Relaxed structures from a DFT study of NH3 adsorbed on fluorinated monoclinic ZrO2(-111), with 18.0 F per nm²

They can include metastable forms and reference structures, such as a clean host or a free molecule. Learned potentials proposed many of the starting structures, and made any amorphous part.

A slab (F48H3NO48Zr36), relaxed in r2SCAN+rVV10 with the first 48 atoms held:
136
Lattice="11.9703 0 0 -4.9808 11.1149 0 0 0 28" pbc="T T F"
F 9.416 1.998 5.005
F 3.769 5.708 5.004
F -1.879 9.416 5
F 6.556 1.361 5.582
F 0.907 5.067 5.582
F 7.224 8.771 5.582
F 2.499 2.95 5.812
F 8.819 6.657 5.812
F 3.168 10.36 5.813
F -0.054 2.424 5.918
F 6.268 6.127 5.92
F 0.618 9.832 5.919
F 1.662 0.015 6.116
F 7.983 3.722 6.116
F 2.332 7.427 6.116
F 10.669 0.321 6.457
F 5.018 4.027 6.457
F -0.633 7.733 6.457
Zr 9.733 2.516 6.792
Zr 4.082 6.221 6.792
Zr -1.568 9.925 6.79
O 4.276 0.652 6.855
O -1.375 4.358 6.854
O 4.945 8.062 6.856
Zr 6.382 0.217 7.083
Zr 0.731 3.923 7.081
Zr 7.05 7.628 7.082
Zr 3.832 2.529 7.253
Zr -1.818 6.235 7.253
Zr 4.502 9.94 7.253
F 8.421 0.907 7.529
F 2.77 4.612 7.528
F -2.88 8.319 7.529
Zr 0.495 0.382 7.725
Zr 6.815 4.087 7.724
Zr 1.165 7.793 7.724
F 1.828 2.098 7.913
F 8.149 5.802 7.914
F 2.499 9.507 7.915
O 5.924 2.207 7.965
O 0.273 5.912 7.965
O 6.593 9.617 7.966
O -0.662 2.122 8.224
O 5.658 5.827 8.225
O 0.008 9.533 8.225
O 8.57 3.279 8.473
O 2.92 6.984 8.473
O -2.73 10.69 8.473
O 3.853 2.963 9.199
O -1.798 6.674 9.193
O 4.522 10.378 9.212
O 6.667 0.25 9.541
O 1.009 3.945 9.511
O 7.322 7.656 9.525
O 0.222 0.29 9.845
O 6.549 3.992 9.84
O 0.894 7.703 9.839
Zr 5.547 2.027 10.145
Zr -0.087 5.724 10.12
Zr 6.212 9.442 10.166
O 4.244 0.466 10.303
Zr -0.279 2.367 10.331
O -1.404 4.17 10.289
Zr 6.037 6.07 10.328
O 4.92 7.868 10.321
Zr 0.393 9.787 10.339
Zr 8.615 3.548 10.524
O 4.072 5.441 10.546
Zr 2.953 7.237 10.538
Zr -2.693 10.948 10.544
O 9.724 1.74 10.572
O -1.569 9.148 10.575
Zr -2.874 7.587 10.742
Zr 8.455 0.161 10.784
Zr 2.789 3.88 10.758
O 1.784 1.907 11.027
O 8.095 5.611 11.036
O 2.457 9.312 11.036
O 7.328 1.964 11.401
O 1.664 5.658 11.364
O -3.968 9.371 11.375
O 4.494 2.944 11.694
O -1.176 6.62 11.671
O 5.129 10.314 11.741
O -0.241 2.679 12.388
O 6.056 6.299 12.405
O 0.457 10.122 12.399
O 8.96 3.779 12.646
O 3.295 7.43 12.64
O 2.636 0.076 12.677
O 2.395 3.706 12.905
O -3.241 7.386 12.887
F 0.822 7.545 12.945
F 0.162 0.135 12.951
O 3.085 11.1 12.965
Zr 1.502 1.836 13.12
F 6.483 3.786 13.143
Zr 7.817 5.529 13.148
Zr 2.182 9.225 13.121
F -0.095 5.006 13.361
F 6.292 8.669 13.384
F 5.552 1.386 13.466
Zr 7.687 1.995 13.645
Zr -1.165 7.069 13.615
Zr 4.436 3.385 13.705
Zr 1.952 5.725 13.766
Zr -3.624 9.393 13.767
Zr 5.23 10.776 13.779
O 9.752 1.574 13.918
O -1.51 8.968 13.904
O 4.026 5.295 14.013
Zr -1.402 3.425 14.089
Zr 4.912 7.1 14.08
Zr -0.709 10.835 14.129
F 4.009 9.161 14.278
F 3.236 1.85 14.435
F -2.345 5.554 14.423
F 0.327 2.161 14.747
F 6.68 5.967 14.767
F 1.069 9.642 14.761
F 8.403 3.451 14.947
F 2.709 7.214 14.968
F 6.794 10.294 15.04
F -2.746 10.78 15.034
F 0.175 6.676 15.061
F 7.298 1.08 15.286
F 5.432 3.187 15.339
F 1.776 4.559 15.268
F -3.659 8.187 15.26
F 4.622 0.211 15.918
F -1.115 3.824 15.916
F 5.225 7.695 15.873
N 4.575 10.886 16.077
H 8.586 0.03 16.245
H 4.752 9.974 16.494
H 10.135 0.441 16.576

A slab (F48H3NO48Zr36), relaxed in r2SCAN+rVV10 with the first 48 atoms held:
136
Lattice="11.9703 0 0 -4.9808 11.1149 0 0 0 28" pbc="T T F"
F 9.416 1.998 5.005
F 3.769 5.708 5.004
F -1.879 9.416 5
F 6.556 1.361 5.582
F 0.907 5.067 5.582
F 7.224 8.771 5.582
F 2.499 2.95 5.812
F 8.819 6.657 5.812
F 3.168 10.36 5.813
F -0.054 2.424 5.918
F 6.268 6.127 5.92
F 0.618 9.832 5.919
F 1.662 0.015 6.116
F 7.983 3.722 6.116
F 2.332 7.427 6.116
F 10.669 0.321 6.457
F 5.018 4.027 6.457
F -0.633 7.733 6.457
Zr 9.733 2.516 6.792
Zr 4.082 6.221 6.792
Zr -1.568 9.925 6.79
O 4.276 0.652 6.855
O -1.375 4.358 6.854
O 4.945 8.062 6.856
Zr 6.382 0.217 7.083
Zr 0.731 3.923 7.081
Zr 7.05 7.628 7.082
Zr 3.832 2.529 7.253
Zr -1.818 6.235 7.253
Zr 4.502 9.94 7.253
F 8.421 0.907 7.529
F 2.77 4.612 7.528
F -2.88 8.319 7.529
Zr 0.495 0.382 7.725
Zr 6.815 4.087 7.724
Zr 1.165 7.793 7.724
F 1.828 2.098 7.913
F 8.149 5.802 7.914
F 2.499 9.507 7.915
O 5.924 2.207 7.965
O 0.273 5.912 7.965
O 6.593 9.617 7.966
O -0.662 2.122 8.224
O 5.658 5.827 8.225
O 0.008 9.533 8.225
O 8.57 3.279 8.473
O 2.92 6.984 8.473
O -2.73 10.69 8.473
O 3.853 2.963 9.199
O -1.798 6.675 9.194
O 4.522 10.378 9.212
O 6.667 0.249 9.541
O 1.008 3.945 9.511
O 7.322 7.656 9.525
O 0.222 0.29 9.845
O 6.549 3.992 9.84
O 0.894 7.703 9.839
Zr 5.547 2.027 10.144
Zr -0.087 5.724 10.12
Zr 6.213 9.442 10.166
O 4.244 0.466 10.303
Zr -0.279 2.368 10.331
O -1.404 4.17 10.289
Zr 6.038 6.07 10.328
O 4.92 7.868 10.321
Zr 0.393 9.786 10.339
Zr 8.615 3.548 10.524
O 4.072 5.441 10.547
Zr 2.954 7.237 10.537
Zr -2.693 10.948 10.544
O 9.724 1.74 10.573
O -1.569 9.148 10.576
Zr -2.874 7.587 10.742
Zr 8.454 0.161 10.784
Zr 2.789 3.88 10.757
O 1.784 1.907 11.027
O 8.095 5.611 11.037
O 2.457 9.312 11.036
O 7.327 1.963 11.4
O 1.664 5.658 11.364
O -3.968 9.371 11.375
O 4.493 2.944 11.694
O -1.176 6.621 11.672
O 5.129 10.314 11.741
O -0.242 2.678 12.388
O 6.057 6.301 12.406
O 0.457 10.12 12.399
O 8.961 3.779 12.645
O 3.295 7.429 12.64
O 2.636 0.076 12.676
O 2.394 3.707 12.905
O -3.241 7.386 12.889
F 0.823 7.545 12.946
F 0.161 0.136 12.951
O 3.085 11.101 12.966
Zr 1.502 1.837 13.12
F 6.482 3.787 13.135
Zr 7.818 5.528 13.149
Zr 2.182 9.225 13.121
F -0.094 5.006 13.362
F 6.292 8.671 13.385
F 5.552 1.385 13.463
Zr 7.685 1.995 13.645
Zr -1.165 7.07 13.616
Zr 4.437 3.386 13.703
Zr 1.952 5.725 13.765
Zr -3.625 9.394 13.767
Zr 5.229 10.778 13.777
O 9.75 1.575 13.919
O -1.51 8.969 13.905
O 4.027 5.295 14.014
Zr -1.403 3.425 14.089
Zr 4.913 7.101 14.08
Zr -0.71 10.835 14.128
F 4.01 9.162 14.278
F 3.238 1.851 14.434
F -2.342 5.554 14.424
F 0.327 2.164 14.747
F 6.679 5.966 14.768
F 1.069 9.643 14.761
F 8.395 3.458 14.942
F 2.708 7.215 14.967
F 6.792 10.298 15.039
F -2.748 10.783 15.033
F 0.174 6.677 15.062
F 7.297 1.083 15.287
F 5.441 3.185 15.332
F 1.776 4.561 15.267
F -3.662 8.19 15.261
F 4.62 0.21 15.918
F -1.125 3.813 15.92
F 5.223 7.694 15.874
N 4.571 10.889 16.075
H 8.578 0.016 16.243
H 4.762 9.982 16.494
H 10.118 0.455 16.574
